Relaxed surfaces of YZr36Ni11N12 (Pmm2)

Miller indices refer to the conventional cell with roughly a = 10.0 Å, b = 8.9 Å, c = 11.2 Å. A slab's termination, or an adsorbate's site, needn't be the most stable one. Unless it was free, the lattice is the bulk crystal's, which may come from another functional.

A (101) slab (24 N, 22 Ni, 2 Y and 72 Zr atoms), relaxed in r2SCAN with the first 40 atoms held:
120
Lattice="8.8086 0 0 0 14.9963 0 0 0 28.9679" pbc="T T F"
Ni 0 3.215 12.624
Ni 0 10.712 12.615
Zr 0 0.543 12.766
Zr 0 8.028 12.777
Zr 1.743 12.796 12.858
Zr 7.065 12.796 12.858
Zr 1.667 5.297 13.009
Zr 7.142 5.297 13.009
N 2.206 0.016 13.234
N 6.603 0.016 13.234
N 2.213 7.504 13.243
N 6.595 7.504 13.243
Zr 2.749 2.208 13.494
Zr 6.06 2.208 13.494
Zr 2.735 9.709 13.516
Zr 6.074 9.709 13.516
Zr 4.404 6.965 13.722
Zr 4.404 14.449 13.735
Ni 4.404 4.306 13.872
Ni 4.404 11.777 13.863
Ni 0 5.418 15.096
Y 0 12.893 15.116
Zr 0 2.795 15.235
Zr 0 10.061 15.262
Zr 1.743 0.128 15.479
Zr 7.065 0.128 15.479
Zr 1.667 7.476 15.462
Zr 7.142 7.476 15.462
N 2.202 2.258 15.722
N 6.606 2.258 15.722
N 2.233 9.656 15.763
N 6.576 9.656 15.763
Zr 2.758 4.422 15.981
Zr 6.051 4.422 15.981
Zr 2.771 11.844 16.049
Zr 6.037 11.844 16.049
Zr 4.404 1.697 16.207
Zr 4.404 9.112 16.221
Ni 4.404 6.502 16.345
Ni 4.404 14.007 16.373
Y 0 6.296 6.97
Zr 0 11.129 7.933
Ni 0 13.746 7.858
Zr 0 3.475 8.031
Zr 1.689 0.873 8.164
Zr 7.119 0.873 8.164
Zr 1.797 8.517 8.176
Zr 7.011 8.517 8.176
N 2.252 2.994 8.348
N 6.556 2.994 8.348
N 2.199 10.609 8.275
N 6.61 10.609 8.275
Zr 2.726 5.152 8.615
Zr 6.082 5.152 8.615
Zr 2.734 12.748 8.624
Zr 6.075 12.748 8.624
Zr 4.404 2.476 8.873
Ni 4.404 7.317 8.897
Zr 4.404 10.097 8.885
Ni 4.404 14.826 8.868
Ni 0 0.94 10.031
Ni 0 8.387 9.954
Zr 0 5.73 10.278
Zr 0 13.277 10.263
Zr 1.653 3.035 10.609
Zr 7.155 3.035 10.609
Zr 1.642 10.551 10.565
Zr 7.167 10.551 10.565
N 2.219 12.773 10.732
N 6.59 12.773 10.732
N 2.219 5.245 10.782
N 6.59 5.245 10.782
Zr 2.747 0.004 11.028
Zr 6.062 0.004 11.028
Zr 2.734 7.471 11.01
Zr 6.074 7.471 11.01
Zr 4.404 12.205 11.243
Zr 4.404 4.713 11.275
Ni 4.404 2.066 11.414
Ni 4.404 9.518 11.424
Ni 0 0.14 17.568
Ni 0 7.639 17.571
Zr 0 5.003 17.693
Zr 1.66 2.229 17.944
Zr 7.149 2.229 17.944
Zr 0 12.42 17.914
Zr 1.664 9.666 17.988
Zr 7.144 9.666 17.988
N 2.182 4.439 18.185
N 6.627 4.439 18.185
N 2.212 11.88 18.258
N 6.596 11.88 18.258
Zr 2.745 6.644 18.411
Zr 6.064 6.644 18.411
Zr 2.718 14.119 18.392
Zr 6.09 14.119 18.392
Zr 4.404 3.94 18.65
Zr 4.404 11.413 18.72
Ni 4.404 1.229 18.916
Ni 4.404 8.75 18.973
Ni 0 2.328 20.042
Zr 0 7.142 20.144
Ni 0 9.853 20.121
Zr 0 14.62 20.147
Zr 1.672 4.457 20.322
Zr 7.137 4.457 20.322
Zr 1.703 11.941 20.4
Zr 7.105 11.941 20.4
N 2.212 6.607 20.699
N 6.596 6.607 20.699
N 2.225 14.132 20.687
N 6.584 14.132 20.687
Zr 2.743 1.282 20.79
Zr 6.065 1.282 20.79
Zr 2.735 8.744 20.844
Zr 6.073 8.744 20.844
Zr 4.404 6.046 21.027
Zr 4.404 13.59 21.031
Ni 4.404 3.408 21.051
Ni 4.404 10.906 21.109

A (101) slab (24 N, 22 Ni, 2 Y and 72 Zr atoms), relaxed in r2SCAN with the first 40 atoms held:
120
Lattice="8.8086 0 0 0 14.9963 0 0 0 28.9893" pbc="T T F"
Y 0 6.279 12.637
Ni 0 13.8 12.616
Zr 0 3.447 12.783
Zr 0 11.177 12.755
Zr 1.667 0.862 12.983
Zr 7.142 0.862 12.983
Zr 1.743 8.51 13
Zr 7.065 8.51 13
N 2.202 10.64 13.242
N 6.606 10.64 13.242
N 2.233 3.042 13.284
N 6.576 3.042 13.284
Zr 2.758 12.804 13.502
Zr 6.051 12.804 13.502
Zr 2.771 5.229 13.569
Zr 6.037 5.229 13.569
Zr 4.404 2.498 13.742
Zr 4.404 10.079 13.728
Ni 4.404 7.392 13.893
Ni 4.404 14.884 13.865
Ni 0 0.999 15.096
Ni 0 8.506 15.097
Zr 0 13.353 15.205
Zr 0 5.8 15.432
Zr 1.646 3.062 15.495
Zr 7.162 3.062 15.495
Zr 1.653 10.605 15.455
Zr 7.156 10.605 15.455
N 2.202 12.806 15.68
N 6.606 12.806 15.68
N 2.233 5.255 15.775
N 6.576 5.255 15.775
Zr 2.749 0.016 15.993
Zr 6.06 0.016 15.993
Zr 2.735 7.493 15.988
Zr 6.074 7.493 15.988
Zr 4.404 12.258 16.181
Ni 4.404 2.101 16.348
Zr 4.404 4.736 16.261
Ni 4.404 9.567 16.377
Ni 0 1.896 7.928
Zr 0 6.755 7.859
Ni 0 9.408 7.908
Zr 0 14.263 7.931
Zr 1.648 4.021 8.123
Zr 7.161 4.021 8.123
Zr 1.657 11.549 8.129
Zr 7.151 11.549 8.129
N 2.183 6.183 8.21
N 6.625 6.183 8.21
N 2.18 13.696 8.281
N 6.628 13.696 8.281
Zr 2.736 8.396 8.614
Zr 6.072 8.396 8.614
Zr 2.734 0.871 8.652
Zr 6.074 0.871 8.652
Zr 4.404 5.693 8.755
Zr 4.404 13.181 8.802
Ni 4.404 2.995 8.932
Ni 4.404 10.51 8.871
Ni 0 4.081 10.05
Ni 0 11.538 10.012
Zr 0 1.377 10.334
Zr 0 8.866 10.308
Zr 1.749 6.167 10.425
Zr 7.059 6.167 10.425
Zr 1.657 13.657 10.554
Zr 7.152 13.657 10.554
N 2.233 8.4 10.748
N 6.575 8.4 10.748
N 2.229 0.87 10.776
N 6.58 0.87 10.776
Zr 2.724 3.103 11.045
Zr 6.085 3.103 11.045
Zr 2.738 10.608 11.003
Zr 6.071 10.608 11.003
Zr 4.404 0.302 11.271
Ni 4.404 5.127 11.33
Zr 4.404 7.814 11.27
Ni 4.404 12.65 11.349
Ni 0 3.273 17.623
Ni 0 10.754 17.566
Zr 0 0.614 17.709
Zr 0 8.069 17.678
Zr 1.656 12.826 17.945
Zr 7.152 12.826 17.945
Zr 1.67 5.311 17.977
Zr 7.138 5.311 17.977
N 2.18 0.038 18.179
N 6.628 0.038 18.179
N 2.185 7.536 18.195
N 6.624 7.536 18.195
Zr 2.737 2.274 18.389
Zr 6.071 2.274 18.389
Zr 2.745 9.729 18.372
Zr 6.063 9.729 18.372
Zr 4.404 7.025 18.641
Zr 4.404 14.548 18.631
Ni 4.404 11.854 18.845
Ni 4.404 4.368 18.956
Ni 0 5.437 20.08
Zr 0 2.753 20.178
Zr 0 10.18 20.171
Zr 1.822 0.169 20.328
Zr 6.986 0.169 20.328
Zr 1.675 7.535 20.325
Zr 7.133 7.535 20.325
N 2.254 9.654 20.637
N 6.554 9.654 20.637
N 2.222 2.297 20.71
N 6.587 2.297 20.71
Zr 2.726 4.428 20.83
Zr 6.082 4.428 20.83
Zr 2.811 11.802 20.786
Zr 5.997 11.802 20.786
Zr 4.404 1.769 21.001
Zr 4.404 9.097 21.017
Ni 4.404 6.511 21.057
Ni 4.404 14.088 21.073
Y 0 12.986 21.356

A (011) slab (24 N, 22 Ni, 2 Y and 72 Zr atoms), relaxed in r2SCAN with the first 48 atoms held:
120
Lattice="9.9595 0 0 0 14.258 0 0 0 28.3476" pbc="T T F"
Zr 0 7.046 12.033
Zr 3.311 7 11.951
Zr 6.648 7 11.951
N 0 1.346 12.428
N 3.349 1.325 12.415
N 6.61 1.325 12.415
N 4.98 8.477 12.448
Ni 1.668 12.042 12.434
Ni 4.98 12.038 12.431
Ni 8.291 12.042 12.434
Ni 1.679 4.935 12.451
Ni 8.281 4.935 12.451
Ni 4.98 4.953 12.466
N 1.666 8.516 12.503
N 8.293 8.516 12.503
Zr 0 10.02 12.94
Zr 3.339 9.989 12.941
Zr 6.62 9.989 12.941
Zr 1.753 2.167 13.661
Zr 8.207 2.167 13.661
Zr 0 13.687 13.727
Zr 3.341 13.652 13.699
Zr 6.618 13.652 13.699
Zr 4.98 2.161 13.771
Zr 3.311 4.938 14.576
Zr 6.648 4.938 14.576
Zr 0 5.028 14.601
Zr 1.685 7.733 14.65
Zr 4.98 7.69 14.616
Zr 8.275 7.733 14.65
Zr 1.65 11.39 15.418
Zr 4.98 11.382 15.423
Zr 8.31 11.39 15.418
Y 0 2.212 15.913
Ni 3.318 2.188 15.894
Ni 6.641 2.188 15.894
N 1.666 5.832 15.918
N 4.98 5.77 15.893
N 8.293 5.832 15.918
Ni 0 9.327 15.902
Ni 3.326 9.332 15.906
Ni 6.634 9.332 15.906
N 0 12.879 15.897
N 3.349 12.861 15.879
N 6.61 12.861 15.879
Zr 1.753 0.013 16.402
Zr 8.207 0.013 16.402
Zr 4.98 0.119 16.371
Zr 0 10.695 7.753
Zr 4.98 13.161 7.849
Y 0 7.77 7.91
Zr 3.275 10.376 7.86
Zr 6.685 10.376 7.86
Zr 1.686 13.252 7.88
Zr 8.274 13.252 7.88
Zr 1.662 2.612 8.562
Zr 4.98 2.646 8.552
Zr 8.297 2.612 8.562
N 3.326 4.093 8.944
N 6.633 4.093 8.944
Ni 3.35 0.548 8.978
Ni 6.609 0.548 8.978
Ni 0 0.557 9.001
N 0 4.058 8.971
N 4.98 11.202 8.978
N 1.667 11.314 9.028
N 8.292 11.314 9.028
Ni 3.193 7.776 9.062
Ni 6.766 7.776 9.062
Zr 4.98 5.63 9.421
Zr 1.68 5.506 9.529
Zr 8.279 5.506 9.529
Zr 4.98 9.293 10.312
Zr 1.636 9.365 10.317
Zr 8.323 9.365 10.317
Zr 0 12.111 10.378
Zr 3.338 12.073 10.351
Zr 6.622 12.073 10.351
Zr 1.657 0.542 11.099
Zr 4.98 0.546 11.087
Zr 8.302 0.542 11.099
Zr 0 3.285 11.187
Zr 3.342 3.296 11.16
Zr 6.618 3.296 11.16
Zr 4.98 3.838 17.186
Zr 3.341 6.604 17.247
Zr 6.618 6.604 17.247
Zr 1.765 3.949 17.293
Zr 8.195 3.949 17.293
Zr 0 6.618 17.281
Zr 1.659 9.319 18.003
Zr 4.98 9.306 18.006
Zr 8.301 9.319 18.003
Zr 0 12.092 18.05
Zr 3.331 12.054 18.034
Zr 6.628 12.054 18.034
Zr 3.314 1.551 18.871
Zr 6.645 1.551 18.871
Zr 0 1.546 19.001
Ni 1.69 13.56 19.301
Ni 4.98 13.59 19.256
Ni 8.27 13.56 19.301
N 4.98 3.022 19.424
Ni 1.688 6.588 19.364
Ni 4.98 6.6 19.363
Ni 8.272 6.588 19.364
N 3.322 10.144 19.356
N 6.637 10.144 19.356
N 0 10.166 19.36
N 1.664 3.041 19.496
N 8.295 3.041 19.496
Zr 0 4.522 19.825
Zr 3.34 4.498 19.829
Zr 6.619 4.498 19.829
Zr 0 8.177 20.464
Zr 3.32 8.197 20.499
Zr 6.64 8.197 20.499
Zr 1.667 10.962 20.503
Zr 4.98 10.967 20.505
Zr 8.293 10.962 20.503

A (010) slab (24 N, 22 Ni, 2 Y and 72 Zr atoms), relaxed in r2SCAN with the first 60 atoms held:
120
Lattice="9.9595 0 0 0 11.2115 0 0 0 31.2707" pbc="T T F"
Zr 0 0.732 12.054
Zr 3.339 0.697 12.054
Zr 6.621 0.697 12.054
Ni 1.679 2.815 12.054
Ni 4.98 2.839 12.054
Ni 8.281 2.815 12.054
Zr 4.98 6.319 12.054
Zr 1.685 6.374 12.054
Zr 8.275 6.374 12.054
Ni 0 8.402 12.054
Ni 3.326 8.407 12.054
Ni 6.634 8.407 12.054
Zr 3.311 4.131 13.724
Zr 6.648 4.131 13.724
Zr 0 4.217 13.687
Zr 1.65 9.724 13.71
Zr 4.98 9.721 13.701
Zr 8.31 9.724 13.71
N 4.98 5.599 14.245
N 1.666 5.663 14.226
N 8.293 5.663 14.226
N 0 11.191 14.253
N 3.349 11.166 14.256
N 6.61 11.166 14.256
Zr 1.753 1.386 14.715
Zr 8.207 1.386 14.715
Zr 4.98 1.45 14.806
Zr 0 7.116 14.812
Zr 3.339 7.092 14.792
Zr 6.62 7.092 14.792
Y 0 2.813 16.459
Ni 3.318 2.782 16.459
Ni 6.641 2.782 16.459
Zr 4.98 4.897 16.459
Zr 1.772 5.027 16.459
Zr 8.188 5.027 16.459
Ni 1.668 8.393 16.459
Ni 4.98 8.388 16.459
Ni 8.291 8.393 16.459
Zr 3.341 10.441 16.459
Zr 6.618 10.441 16.459
Zr 0 10.486 16.459
Zr 4.98 1.45 18.112
Zr 0 7.116 18.105
Zr 3.339 7.092 18.126
Zr 6.62 7.092 18.126
Zr 1.753 1.386 18.202
Zr 8.207 1.386 18.202
N 4.98 5.599 18.672
N 1.666 5.663 18.691
N 8.293 5.663 18.691
N 0 11.191 18.664
N 3.349 11.166 18.661
N 6.61 11.166 18.661
Zr 3.311 4.131 19.194
Zr 6.648 4.131 19.194
Zr 0 4.217 19.23
Zr 1.65 9.724 19.207
Zr 4.98 9.721 19.216
Zr 8.31 9.724 19.207
Y 0 2.66 6.877
Zr 1.625 5.334 7.738
Zr 8.334 5.334 7.738
Zr 4.98 4.692 7.82
Zr 0 10.367 7.848
Zr 3.299 10.564 7.77
Zr 6.661 10.564 7.77
Ni 2.914 3.12 7.933
Ni 7.046 3.12 7.933
Ni 1.776 8.479 7.878
Ni 8.183 8.479 7.878
Ni 4.98 8.599 7.87
Zr 4.98 1.552 9.246
Zr 3.359 7.101 9.348
Zr 6.6 7.101 9.348
Zr 1.639 1.414 9.377
Zr 8.32 1.414 9.377
Zr 0 7.216 9.372
N 3.344 0.017 9.858
N 6.616 0.017 9.858
N 4.98 5.589 9.854
N 1.646 5.664 9.913
N 8.314 5.664 9.913
N 0 11.167 9.922
Zr 0 4.153 10.302
Zr 3.297 4.137 10.385
Zr 6.663 4.137 10.385
Zr 1.67 9.741 10.432
Zr 8.289 9.741 10.432
Zr 4.98 9.759 10.363
Zr 3.333 0.747 20.816
Zr 6.626 0.747 20.816
Zr 0 0.768 20.805
Zr 1.673 6.414 20.823
Zr 4.98 6.376 20.812
Zr 8.287 6.414 20.823
Ni 1.664 2.911 20.994
Ni 4.98 2.933 20.98
Ni 8.295 2.911 20.994
Ni 0 8.538 20.984
Ni 3.325 8.535 21.005
Ni 6.634 8.535 21.005
Zr 0 4.294 22.575
Zr 3.318 4.283 22.569
Zr 6.642 4.283 22.569
Zr 1.658 9.878 22.596
Zr 4.98 9.885 22.611
Zr 8.301 9.878 22.596
N 0 0.18 23.102
N 3.321 0.178 23.117
N 6.639 0.178 23.117
N 1.659 5.781 23.104
N 4.98 5.778 23.102
N 8.3 5.781 23.104
Zr 1.662 1.544 23.401
Zr 8.297 1.544 23.401
Zr 4.98 1.552 23.407
Zr 3.322 7.148 23.424
Zr 6.637 7.148 23.424
Zr 0 7.156 23.427
